Relaxed structures: P21/c MoO2(10-1) on Fd-3m HfMo2(110)

3 cells of MoO2(10-1) on 2 of HfMo2(110), with [101] along [1-10]; the film is strained by +3.2% and −4.3% in the plane and −0.1% along its normal. The learned potential PET-MAD placed the film on the substrate, for up to three pairs of terminations. DFT then relaxed up to 6 Å on each side of the interface, with the rest of the substrate held and the rest of the film rigid, and the same atoms of each slab alone.

The interface (20 Hf, 70 Mo and 60 O atoms), relaxed in r2SCAN+rVV10:
150
Lattice="5.3282 0 0 0 15.0705 0 0 0 38.4" pbc="T T F"
Mo 0.01 6.558 6.745
Mo 0.01 14.093 6.745
Mo 2.678 2.856 6.75
Mo 2.678 10.391 6.75
Mo 1.338 0.939 7.842
Mo 4 0.94 7.846
Mo 1.338 8.474 7.842
Mo 4 8.476 7.846
Hf 0.005 3.778 7.919
Hf 2.67 5.647 7.914
Hf 0.005 11.313 7.919
Hf 2.67 13.182 7.914
Mo 2.667 2.85 9.196
Mo 0.004 6.57 9.198
Mo 2.667 10.386 9.196
Mo 0.004 14.105 9.198
Hf 2.665 0.003 10.512
Hf 0 1.888 10.514
Mo 1.333 4.71 10.534
Mo 3.997 4.71 10.532
Hf 2.665 7.538 10.512
Hf 0 9.423 10.514
Mo 1.333 12.245 10.534
Mo 3.997 12.246 10.532
Mo 2.664 2.826 11.836
Mo 0 6.593 11.836
Mo 2.664 10.361 11.836
Mo 0 14.129 11.836
Mo 1.332 0.942 13.168
Mo 3.996 0.942 13.168
Hf 0 3.768 13.168
Hf 2.664 5.651 13.168
Mo 1.332 8.477 13.168
Mo 3.996 8.477 13.168
Hf 0 11.303 13.168
Hf 2.664 13.187 13.168
Mo 2.661 10.372 14.426
Mo 0.003 6.584 14.488
Mo 5.321 14.143 14.463
Mo 2.66 2.807 14.607
Hf 2.67 7.535 15.812
Hf 5.319 9.434 15.75
Mo 1.292 12.241 15.785
Mo 3.999 12.245 15.799
Hf 2.646 0.028 15.897
Hf 5.31 1.83 15.873
Mo 1.38 4.675 15.892
Mo 3.96 4.704 15.902
Mo 2.639 10.367 17.025
Mo 5.325 6.576 17.077
Mo 5.282 14.148 17.175
Mo 2.654 2.807 17.543
Hf 5.317 3.652 18.203
Mo 1.274 8.598 18.255
Mo 4.026 8.637 18.322
Hf 2.622 13.022 18.262
Hf 5.268 11.354 18.514
Mo 1.317 0.599 18.613
Mo 3.919 0.628 18.735
Hf 2.705 5.978 18.724
O 1.289 2.491 19.464
O 3.926 2.595 19.458
O 1.354 7.166 19.8
O 1.319 12.283 19.775
O 3.984 12.409 19.799
O 3.916 7.28 19.882
Mo 0.088 13.834 20.4
Mo 2.489 3.649 20.661
Mo 0.081 8.58 20.726
Mo 0.095 3.705 20.842
Mo 2.508 8.596 20.804
Mo 2.52 13.649 20.863
O 3.967 14.79 21.595
O 3.993 4.713 21.721
O 3.972 9.719 21.67
O 1.259 9.833 21.727
O 1.252 14.848 21.73
O 1.318 4.808 21.824
O 5.272 2.158 21.925
O 2.601 2.17 22.092
O 5.29 7.287 22.129
O 5.286 12.357 22.058
O 2.593 7.162 22.18
O 2.596 12.218 22.185
Mo 4.047 1.106 23.065
Mo 4.067 6.121 23.127
Mo 4.079 11.161 23.067
Mo 1.147 1.143 23.158
Mo 1.152 6.188 23.242
Mo 1.123 11.227 23.171
O 2.613 0.09 24.113
O 2.616 10.143 24.128
O 5.229 0.012 24.248
O 2.627 5.136 24.179
O 5.241 10.047 24.25
O 5.243 5.032 24.291
O 3.924 2.529 24.409
O 3.925 12.562 24.447
O 1.213 2.623 24.512
O 3.924 7.535 24.461
O 1.209 7.633 24.573
O 1.203 12.658 24.557
Mo 2.685 3.67 25.481
Mo 2.685 8.694 25.481
Mo 2.685 13.717 25.481
Mo 5.096 3.607 25.603
Mo 5.096 8.63 25.603
Mo 5.096 13.654 25.603
O 1.248 4.646 26.593
O 1.248 9.669 26.593
O 1.248 14.693 26.593
O 3.867 4.715 26.704
O 3.867 9.739 26.704
O 3.867 14.763 26.704
O 2.558 2.229 26.846
O 2.558 7.253 26.846
O 2.558 12.276 26.846
O 5.18 2.132 26.956
O 5.18 7.156 26.956
O 5.18 12.179 26.956
Mo 1.318 1.081 27.88
Mo 1.318 6.105 27.88
Mo 1.318 11.128 27.88
Mo 3.739 1.131 27.968
Mo 3.739 6.154 27.968
Mo 3.739 11.178 27.968
O 2.507 0.045 29.149
O 5.213 0.087 29.056
O 2.507 5.069 29.149
O 5.213 5.11 29.056
O 2.507 10.092 29.149
O 5.213 10.134 29.056
O 1.189 2.461 29.385
O 3.834 2.529 29.448
O 1.189 7.484 29.385
O 3.834 7.552 29.448
O 1.189 12.508 29.385
O 3.834 12.576 29.448
Mo 2.44 3.652 30.337
Mo 5.233 3.685 30.262
Mo 2.44 8.675 30.337
Mo 5.233 8.709 30.262
Mo 2.44 13.699 30.337
Mo 5.233 13.732 30.262
O 3.862 3.948 31.575
O 3.862 8.971 31.575
O 3.862 13.995 31.575
O 1.141 3.743 31.716
O 1.141 8.767 31.716
O 1.141 13.79 31.716

The strained slab of P21/c MoO2(10-1) alone (30 Mo and 60 O atoms), relaxed in r2SCAN+rVV10:
90
Lattice="5.3282 0 0 0 15.0705 0 0 0 25.6" pbc="T T F"
O 1.22 3.428 6.695
O 3.823 3.41 6.705
O 3.823 8.433 6.705
O 1.22 8.451 6.695
O 1.22 13.475 6.695
O 3.823 13.457 6.705
Mo 5.191 3.647 8.022
Mo 5.191 8.67 8.022
Mo 5.191 13.694 8.022
Mo 2.517 3.605 8.105
Mo 2.517 8.629 8.105
Mo 2.517 13.652 8.105
O 3.861 4.857 8.824
O 3.861 9.881 8.824
O 3.861 14.904 8.825
O 1.181 4.853 8.866
O 1.181 9.876 8.866
O 1.181 14.9 8.866
O 5.196 2.252 9.212
O 5.196 7.276 9.212
O 5.196 12.299 9.212
O 2.51 2.162 9.307
O 2.51 7.185 9.307
O 2.51 12.209 9.307
Mo 3.983 1.139 10.382
Mo 1.053 1.162 10.447
Mo 1.053 6.185 10.447
Mo 3.983 6.163 10.382
Mo 1.053 11.209 10.447
Mo 3.983 11.186 10.382
O 2.529 0.103 11.365
O 2.53 5.127 11.365
O 2.529 10.15 11.365
O 5.162 0.002 11.488
O 5.162 5.026 11.489
O 5.162 10.049 11.488
O 3.838 2.526 11.676
O 3.838 7.549 11.676
O 3.838 12.573 11.676
O 1.126 2.613 11.766
O 1.126 7.637 11.766
O 1.126 12.661 11.766
Mo 2.602 3.675 12.737
Mo 2.602 8.698 12.737
Mo 2.602 13.722 12.737
Mo 5.014 3.611 12.859
Mo 5.014 8.635 12.859
Mo 5.014 13.658 12.859
O 1.166 4.65 13.85
O 1.166 9.674 13.85
O 1.166 14.697 13.85
O 3.785 4.72 13.96
O 3.785 9.743 13.96
O 3.785 14.767 13.96
O 2.475 2.234 14.102
O 2.475 7.257 14.102
O 2.475 12.281 14.102
O 5.098 2.136 14.213
O 5.098 7.16 14.213
O 5.098 12.183 14.213
Mo 1.236 1.086 15.136
Mo 1.236 6.109 15.136
Mo 1.236 11.133 15.136
Mo 3.656 1.135 15.224
Mo 3.656 6.159 15.224
Mo 3.656 11.182 15.224
O 5.131 0.091 16.312
O 5.131 5.114 16.312
O 5.131 10.138 16.312
O 2.425 0.05 16.405
O 2.425 5.073 16.405
O 2.425 10.097 16.405
O 1.106 2.465 16.642
O 1.106 7.489 16.642
O 1.106 12.512 16.642
O 3.752 2.533 16.704
O 3.752 7.557 16.704
O 3.752 12.58 16.704
Mo 5.151 3.689 17.518
Mo 5.151 8.713 17.518
Mo 5.151 13.736 17.518
Mo 2.358 3.656 17.594
Mo 2.358 8.68 17.594
Mo 2.358 13.703 17.594
O 3.78 3.952 18.831
O 3.78 8.975 18.831
O 3.78 13.999 18.831
O 1.059 3.748 18.973
O 1.059 8.771 18.973
O 1.059 13.795 18.973

The interface (20 Hf, 70 Mo and 60 O atoms), relaxed in r2SCAN+rVV10:
150
Lattice="5.3282 0 0 0 15.0705 0 0 0 38.4" pbc="T T F"
Mo 2.666 2.74 6.668
Mo 2.666 10.275 6.668
Mo 1.298 0.85 7.694
Mo 4.041 0.853 7.692
Mo 1.298 8.385 7.694
Mo 4.041 8.388 7.692
Hf 0.001 3.635 7.759
Hf 2.668 5.571 7.753
Hf 0.001 11.17 7.759
Hf 2.668 13.107 7.753
Mo 0.006 6.586 8.865
Mo 0.006 14.121 8.865
Mo 2.665 2.81 9.066
Mo 2.665 10.345 9.066
Hf 2.665 0 10.307
Hf 5.327 1.858 10.346
Mo 1.316 4.734 10.32
Mo 4.012 4.734 10.319
Hf 2.665 7.535 10.307
Hf 5.327 9.393 10.346
Mo 1.316 12.27 10.32
Mo 4.012 12.269 10.319
Mo 2.663 2.843 11.662
Mo 5.326 6.585 11.662
Mo 2.663 10.378 11.662
Mo 5.326 14.12 11.662
Mo 1.332 0.942 12.973
Mo 3.996 0.942 12.973
Hf 0 3.768 12.973
Hf 2.664 5.651 12.973
Mo 1.332 8.477 12.973
Mo 3.996 8.477 12.973
Hf 0 11.303 12.973
Hf 2.664 13.187 12.973
Mo 2.643 2.846 14.267
Mo 5.311 6.585 14.294
Mo 2.699 10.408 14.301
Mo 0.006 14.158 14.34
Hf 5.298 1.916 15.633
Mo 1.268 4.712 15.635
Mo 3.974 4.716 15.641
Hf 2.631 7.422 15.559
Hf 0.015 9.33 15.643
Hf 2.655 0.047 15.685
Mo 1.462 12.268 15.678
Mo 4.101 12.262 15.788
Mo 2.745 9.77 16.736
Mo 2.591 2.893 16.949
Mo 5.27 6.627 17.035
Mo 5.295 14.132 16.984
Hf 2.604 5.606 18.096
Mo 1.183 1.178 18.228
Hf 0.871 11.101 18.186
Mo 3.935 1.241 18.341
Hf 5.226 3.893 18.296
Mo 3.6 11.232 18.399
Mo 1.295 8.16 18.475
Mo 3.843 8.32 18.649
Hf 2.621 13.739 18.586
O 1.251 4.853 19.677
O 3.844 4.859 19.732
O 1.047 9.825 19.837
O 1.161 14.665 19.752
O 3.841 14.793 19.864
O 3.716 9.957 20.004
Mo 2.527 3.287 20.174
Mo 5.271 6.278 20.593
Mo 2.405 0.89 20.734
Mo 5.284 1.067 20.67
Mo 2.402 6.358 20.731
Mo 5.185 11.204 20.834
Mo 2.259 11.127 20.892
O 3.821 2.271 21.554
O 1.202 2.354 21.599
O 3.852 7.294 21.698
O 1.096 7.395 21.774
O 3.753 12.279 21.762
O 1.075 12.389 21.843
O 2.478 4.556 21.981
O 5.172 4.846 22.033
O 5.114 9.847 22.197
O 5.115 14.889 22.167
O 2.411 9.705 22.266
O 2.423 14.706 22.313
Mo 3.958 3.678 23.14
Mo 0.999 3.727 23.23
Mo 3.9 8.645 23.172
Mo 3.895 13.675 23.185
Mo 0.973 8.701 23.278
Mo 0.963 13.744 23.297
O 2.482 2.621 24.145
O 2.455 7.631 24.204
O 2.449 12.672 24.229
O 5.113 2.533 24.278
O 5.075 7.543 24.335
O 5.073 12.574 24.34
O 3.771 0.008 24.538
O 3.77 5.054 24.464
O 3.763 10.054 24.529
O 1.048 0.114 24.648
O 1.058 5.13 24.58
O 1.052 10.153 24.635
Mo 2.53 1.173 25.552
Mo 2.53 6.197 25.552
Mo 2.53 11.22 25.552
Mo 4.942 1.11 25.674
Mo 4.942 6.133 25.674
Mo 4.942 11.157 25.674
O 1.094 2.149 26.665
O 1.094 7.173 26.665
O 1.094 12.196 26.665
O 3.713 2.219 26.775
O 3.713 7.242 26.775
O 3.713 12.266 26.775
O 2.403 4.756 26.916
O 2.403 9.78 26.916
O 2.403 14.803 26.916
O 5.026 4.659 27.027
O 5.026 9.682 27.027
O 5.026 14.706 27.027
Mo 1.164 3.608 27.951
Mo 3.584 3.657 28.039
Mo 1.164 8.632 27.951
Mo 3.584 8.681 28.039
Mo 1.164 13.655 27.951
Mo 3.584 13.704 28.039
O 5.059 2.613 29.127
O 5.059 7.637 29.127
O 5.059 12.66 29.127
O 2.353 2.572 29.22
O 2.353 7.595 29.22
O 2.353 12.619 29.22
O 3.679 0.032 29.519
O 1.034 4.988 29.456
O 3.679 5.056 29.519
O 1.034 10.011 29.456
O 3.679 10.079 29.519
O 1.034 15.035 29.456
Mo 5.079 1.188 30.333
Mo 5.079 6.212 30.333
Mo 5.079 11.235 30.333
Mo 2.286 1.155 30.408
Mo 2.286 6.178 30.408
Mo 2.286 11.202 30.408
O 3.708 1.451 31.646
O 3.708 6.474 31.646
O 3.708 11.498 31.646
O 0.987 1.246 31.787
O 0.987 6.27 31.787
O 0.987 11.293 31.787

The interface (20 Hf, 70 Mo and 60 O atoms), relaxed in r2SCAN+rVV10:
150
Lattice="5.3282 0 0 0 15.0705 0 0 0 38.4" pbc="T T F"
Hf 0.004 1.959 7.036
Mo 1.347 4.705 6.984
Mo 4.012 4.718 6.99
Hf 2.664 7.462 7.036
Hf 0.004 9.494 7.036
Mo 1.347 12.24 6.984
Mo 4.012 12.253 6.99
Hf 2.664 14.997 7.036
Mo 2.671 2.848 8.123
Mo 0.002 6.579 8.129
Mo 2.671 10.383 8.123
Mo 0.002 14.114 8.129
Mo 1.33 0.94 9.493
Mo 3.995 0.946 9.493
Hf 0.001 3.805 9.548
Hf 2.663 5.62 9.549
Mo 1.33 8.475 9.493
Mo 3.995 8.481 9.493
Hf 0.001 11.34 9.548
Hf 2.663 13.156 9.549
Mo 2.662 2.804 10.874
Mo 5.327 6.613 10.875
Mo 2.662 10.339 10.874
Mo 5.327 14.148 10.875
Hf 2.664 0 12.174
Hf 0 1.884 12.174
Mo 1.332 4.71 12.174
Mo 3.996 4.71 12.174
Hf 2.664 7.535 12.174
Hf 0 9.419 12.174
Mo 1.332 12.245 12.174
Mo 3.996 12.245 12.174
Mo 2.664 2.826 13.506
Mo 0 6.593 13.506
Mo 2.664 10.361 13.506
Mo 0 14.129 13.506
Hf 5.3 3.746 14.829
Hf 2.671 5.644 14.823
Mo 1.361 8.536 14.836
Mo 4.053 8.526 14.822
Mo 1.284 0.907 14.873
Mo 3.96 0.891 14.87
Hf 0.04 11.334 14.885
Hf 2.661 13.18 14.896
Mo 2.611 2.811 16.084
Mo 0.011 6.626 16.094
Mo 2.763 10.362 16.179
Mo 5.288 14.106 16.252
Hf 2.723 7.543 17.308
Mo 1.294 4.855 17.367
Hf 5.091 1.885 17.528
Mo 3.991 12.161 17.536
Mo 4.09 4.711 17.604
Hf 0.245 9.602 17.64
Mo 1.424 12.309 17.624
Hf 2.496 14.973 17.671
Mo 2.169 2.797 18.488
O 1.984 6.092 18.816
Mo 0.078 7.071 18.864
O 4.394 10.798 19.138
Mo 3.032 9.286 19.245
O 1.612 10.832 19.19
Mo 4.844 13.996 19.15
O 4.748 0.91 19.378
O 4.358 5.353 19.445
O 2.054 0.948 19.463
Mo 3.293 6.944 20.143
Mo 3.108 12.262 20.158
Mo 0.622 12.169 20.345
Mo 0.601 2.138 20.548
Mo 3.531 2.167 20.455
O 2.019 8.574 20.933
O 4.495 13.401 21.214
Mo 0.534 7.452 21.294
O 2.042 3.233 21.431
O 1.886 13.299 21.361
O 4.681 3.316 21.536
O 4.257 8.252 21.59
O 3.199 10.891 21.689
O 0.566 0.607 21.831
O 3.259 0.762 21.762
O 3.224 5.818 21.838
O 0.438 10.696 21.813
O 0.588 5.686 21.924
Mo 1.954 9.757 22.807
Mo 2.024 14.674 22.805
Mo 2.053 4.621 22.857
Mo 4.334 9.813 22.91
Mo 4.42 14.733 22.903
Mo 4.423 4.702 22.961
O 0.519 8.647 23.845
O 0.558 13.657 23.824
O 0.583 3.643 23.893
O 3.216 3.536 24.019
O 3.114 8.614 23.97
O 3.203 13.57 23.97
O 1.863 1.03 24.155
O 1.864 6.046 24.193
O 1.838 11.089 24.161
O 4.477 1.104 24.263
O 4.472 6.157 24.292
O 4.461 11.178 24.277
Mo 0.619 2.189 25.214
Mo 0.619 7.212 25.214
Mo 0.619 12.236 25.214
Mo 3.03 2.125 25.336
Mo 3.03 7.149 25.336
Mo 3.03 12.172 25.336
O 4.511 3.165 26.327
O 4.511 8.188 26.327
O 4.511 13.212 26.327
O 1.801 3.234 26.437
O 1.801 8.258 26.437
O 1.801 13.281 26.437
O 0.492 0.748 26.579
O 0.492 5.772 26.579
O 0.492 10.795 26.579
O 3.114 0.651 26.69
O 3.114 5.674 26.69
O 3.114 10.698 26.69
Mo 4.581 4.623 27.613
Mo 4.581 9.647 27.613
Mo 4.581 14.67 27.613
Mo 1.673 4.673 27.701
Mo 1.673 9.696 27.701
Mo 1.673 14.72 27.701
O 3.147 3.629 28.79
O 3.147 8.652 28.79
O 3.147 13.676 28.79
O 0.442 3.587 28.883
O 0.442 8.611 28.883
O 0.442 13.634 28.883
O 4.451 0.979 29.119
O 4.451 6.003 29.119
O 4.451 11.026 29.119
O 1.768 1.048 29.181
O 1.768 6.071 29.181
O 1.768 11.095 29.181
Mo 3.167 2.204 29.996
Mo 3.167 7.227 29.996
Mo 3.167 12.251 29.996
Mo 0.374 2.17 30.071
Mo 0.374 7.194 30.071
Mo 0.374 12.217 30.071
O 1.796 2.466 31.308
O 1.796 7.49 31.308
O 1.796 12.513 31.308
O 4.404 2.262 31.45
O 4.404 7.285 31.45
O 4.404 12.309 31.45
